Relaxed point defects in V7Si (I4/mmm)

Each is one defect in a periodic cell, named by the atoms that it adds and removes. Nearby atoms may have rearranged, and its site needn't be the most stable one. Unless it was free, the lattice is the bulk crystal's, which may come from another functional.

Cu in place of one V atom (CuSi9V62, net moment 0.1 μB), relaxed in r2SCAN:
72
Lattice="-6.3199 -6.3199 -5.9102 -6.3199 6.3199 -5.9102 6.3199 6.3199 -5.9102" pbc="T T T"
V -4.217 4.217 -14.829
V -6.32 4.228 -13.365
V -4.228 6.32 -13.365
V -8.405 2.108 -13.348
V -4.235 2.108 -13.348
V -2.108 4.235 -13.348
V -2.108 8.405 -13.348
Si -6.32 2.131 -11.82
Si -2.171 2.171 -11.82
V -4.215 4.215 -11.82
Si -2.131 6.32 -11.82
V -10.52 0 -10.338
V -6.32 0 -10.312
V -2.119 0 -10.338
V -8.405 2.108 -10.293
V -4.235 2.108 -10.293
V 0 2.119 -10.338
V -6.32 4.228 -10.276
V -2.108 4.235 -10.293
V -4.228 6.32 -10.276
V 0 6.32 -10.312
V -2.108 8.405 -10.293
V 0 10.52 -10.338
V -6.32 -2.111 -8.88
V -2.103 -2.103 -8.919
V -8.431 0 -8.85
V -4.208 0 -8.85
V 0 0 -8.903
V -6.32 2.111 -8.88
V -2.103 2.103 -8.919
V 2.103 2.103 -8.919
V 0 4.208 -8.85
V -2.111 6.32 -8.88
V 2.111 6.32 -8.88
V 0 8.431 -8.85
V -4.217 4.217 -8.811
V -2.092 0 -7.455
V 0 2.092 -7.455
V -6.32 -4.2 -7.392
V -4.211 -2.085 -7.438
V -6.32 0 -7.419
V -4.211 2.085 -7.438
V -6.32 4.2 -7.392
V -2.085 4.211 -7.438
V 2.085 4.211 -7.438
V -4.2 6.32 -7.392
V 0 6.32 -7.419
V 4.2 6.32 -7.392
Si -4.149 -4.149 -5.91
V -6.32 -2.104 -5.91
V -2.105 -2.105 -5.91
Si -4.188 0 -5.91
Si 0 0 -5.91
V -6.32 2.104 -5.91
V -2.105 2.105 -5.91
V 2.105 2.105 -5.91
Si -4.149 4.149 -5.91
Si 4.149 4.149 -5.91
Si 0 4.188 -5.91
V -2.104 6.32 -5.91
V 2.104 6.32 -5.91
V -4.211 -2.085 -4.382
V -2.092 0 -4.366
V -4.211 2.085 -4.382
V 0 2.092 -4.366
V -2.085 4.211 -4.382
V 2.085 4.211 -4.382
V -2.103 -2.103 -2.901
V 0 0 -2.917
V -2.103 2.103 -2.901
V 2.103 2.103 -2.901
Cu 0 0 0

Cu in place of one Si atom (CuSi8V63, net moment 2.5 μB), relaxed in r2SCAN:
72
Lattice="-6.3199 -6.3199 -5.9102 -6.3199 6.3199 -5.9102 6.3199 6.3199 -5.9102" pbc="T T T"
V -4.222 4.222 -14.799
V -8.425 2.116 -13.324
V -4.215 2.116 -13.324
V -6.32 4.196 -13.34
V -2.116 4.215 -13.324
V -4.196 6.32 -13.34
V -2.116 8.425 -13.324
Si -6.32 2.094 -11.82
Si -2.1 2.1 -11.82
V -4.198 4.198 -11.82
Si -2.094 6.32 -11.82
V -10.507 0 -10.305
V -6.32 0 -10.307
V -2.133 0 -10.305
V -8.425 2.116 -10.317
V -4.215 2.116 -10.317
V 0 2.133 -10.305
V -6.32 4.196 -10.3
V -2.116 4.215 -10.317
V -4.196 6.32 -10.3
V 0 6.32 -10.307
V -2.116 8.425 -10.317
V 0 10.507 -10.305
V -6.32 -2.107 -8.889
V -2.098 -2.098 -8.889
V 0 0 -8.876
V -6.32 2.107 -8.889
V -2.098 2.098 -8.889
V 2.098 2.098 -8.889
V -2.107 6.32 -8.889
V 2.107 6.32 -8.889
V -8.427 0 -8.841
V -4.213 0 -8.841
V -4.222 4.222 -8.842
V 0 4.213 -8.841
V 0 8.427 -8.841
V -6.32 -4.187 -7.426
V -4.204 -2.105 -7.414
V -6.32 0 -7.423
V -2.124 0 -7.43
V -4.204 2.105 -7.414
V 0 2.124 -7.43
V -6.32 4.187 -7.426
V -2.105 4.204 -7.414
V 2.105 4.204 -7.414
V -4.187 6.32 -7.426
V 0 6.32 -7.423
V 4.187 6.32 -7.426
Si -4.22 -4.22 -5.91
V -6.32 -2.091 -5.91
V -2.122 -2.122 -5.91
Si -4.226 0 -5.91
Cu 0 0 -5.91
V -6.32 2.091 -5.91
V -2.122 2.122 -5.91
V 2.122 2.122 -5.91
Si -4.22 4.22 -5.91
Si 0 4.226 -5.91
Si 4.22 4.22 -5.91
V -2.091 6.32 -5.91
V 2.091 6.32 -5.91
V -4.204 -2.105 -4.407
V -2.124 0 -4.39
V -4.204 2.105 -4.407
V 0 2.124 -4.39
V -2.105 4.204 -4.407
V 2.105 4.204 -4.407
V -2.098 -2.098 -2.932
V 0 0 -2.945
V -2.098 2.098 -2.932
V 2.098 2.098 -2.932
V 0 0 0

One V vacancy (Si9V62), relaxed in r2SCAN:
71
Lattice="-6.3199 -6.3199 -5.9102 -6.3199 6.3199 -5.9102 6.3199 6.3199 -5.9102" pbc="T T T"
V -4.223 4.223 -14.848
V -8.402 2.087 -13.358
V -4.238 2.087 -13.358
V -6.32 4.219 -13.357
V -2.087 4.238 -13.358
V -4.219 6.32 -13.357
V -2.087 8.402 -13.358
Si -6.32 2.123 -11.82
Si -2.21 2.21 -11.82
V -4.215 4.215 -11.82
Si -2.123 6.32 -11.82
V -10.699 0 -10.442
V -1.941 0 -10.442
V 0 1.941 -10.442
V 0 10.699 -10.442
V -6.32 0 -10.308
V -8.402 2.087 -10.283
V -4.238 2.087 -10.283
V -6.32 4.219 -10.284
V -2.087 4.238 -10.283
V -4.219 6.32 -10.284
V 0 6.32 -10.308
V -2.087 8.402 -10.283
V -6.32 -2.112 -8.87
V -2.097 -2.097 -8.938
V -8.431 0 -8.86
V -4.208 0 -8.86
V -6.32 2.112 -8.87
V -2.097 2.097 -8.938
V 2.097 2.097 -8.938
V 0 4.208 -8.86
V -2.112 6.32 -8.87
V 2.112 6.32 -8.87
V 0 8.431 -8.86
V 0 0 -8.815
V -4.223 4.223 -8.793
V -4.233 -2.082 -7.447
V -6.32 0 -7.422
V -2.101 0 -7.447
V -4.233 2.082 -7.447
V 0 2.101 -7.447
V -2.082 4.233 -7.447
V 2.082 4.233 -7.447
V 0 6.32 -7.422
V -6.32 -4.379 -7.288
V -6.32 4.379 -7.288
V -4.379 6.32 -7.288
V 4.379 6.32 -7.288
Si -4.11 -4.11 -5.91
V -6.32 -2.14 -5.91
V -2.105 -2.105 -5.91
Si -4.197 0 -5.91
Si 0 0 -5.91
V -6.32 2.14 -5.91
V -2.105 2.105 -5.91
V 2.105 2.105 -5.91
Si -4.11 4.11 -5.91
Si 4.11 4.11 -5.91
Si 0 4.197 -5.91
V -2.14 6.32 -5.91
V 2.14 6.32 -5.91
V -4.233 -2.082 -4.373
V -2.101 0 -4.373
V -4.233 2.082 -4.373
V 0 2.101 -4.373
V -2.082 4.233 -4.373
V 2.082 4.233 -4.373
V 0 0 -3.006
V -2.097 -2.097 -2.883
V -2.097 2.097 -2.883
V 2.097 2.097 -2.883

One Si vacancy (Si8V63), relaxed in r2SCAN:
71
Lattice="-6.3199 -6.3199 -5.9102 -6.3199 6.3199 -5.9102 6.3199 6.3199 -5.9102" pbc="T T T"
V -4.233 4.233 -14.762
V -8.425 2.095 -13.347
V -4.215 2.095 -13.347
V -2.095 4.215 -13.347
V -2.095 8.425 -13.347
V -6.32 4.347 -13.234
V -4.347 6.32 -13.234
Si -6.32 2.126 -11.82
Si -2.116 2.116 -11.82
V -4.131 4.131 -11.82
Si -2.126 6.32 -11.82
V -6.32 4.347 -10.407
V -4.347 6.32 -10.407
V -10.502 0 -10.315
V -6.32 0 -10.303
V -2.138 0 -10.315
V -8.425 2.095 -10.294
V -4.215 2.095 -10.294
V 0 2.138 -10.315
V -2.095 4.215 -10.294
V 0 6.32 -10.303
V -2.095 8.425 -10.294
V 0 10.502 -10.315
V 0 0 -9.004
V -6.32 -2.123 -8.893
V -2.087 -2.087 -8.852
V -6.32 2.123 -8.893
V -2.087 2.087 -8.852
V 2.087 2.087 -8.852
V -4.233 4.233 -8.879
V -2.123 6.32 -8.893
V 2.123 6.32 -8.893
V -8.443 0 -8.838
V -4.197 0 -8.838
V 0 4.197 -8.838
V 0 8.443 -8.838
V -6.32 -4.182 -7.416
V -4.225 -2.105 -7.437
V -6.32 0 -7.428
V -4.225 2.105 -7.437
V -6.32 4.182 -7.416
V -2.105 4.225 -7.437
V 2.105 4.225 -7.437
V -4.182 6.32 -7.416
V 0 6.32 -7.428
V 4.182 6.32 -7.416
V -1.973 0 -7.323
V 0 1.973 -7.323
Si -4.204 -4.204 -5.91
V -2.189 -2.189 -5.91
V -6.32 -2.105 -5.91
Si -4.193 0 -5.91
V -6.32 2.105 -5.91
V -2.189 2.189 -5.91
V 2.189 2.189 -5.91
Si -4.204 4.204 -5.91
Si 0 4.193 -5.91
Si 4.204 4.204 -5.91
V -2.105 6.32 -5.91
V 2.105 6.32 -5.91
V -1.973 0 -4.497
V 0 1.973 -4.497
V -4.225 -2.105 -4.384
V -4.225 2.105 -4.384
V -2.105 4.225 -4.384
V 2.105 4.225 -4.384
V -2.087 -2.087 -2.969
V -2.087 2.087 -2.969
V 2.087 2.087 -2.969
V 0 0 -2.817
V 0 0 0
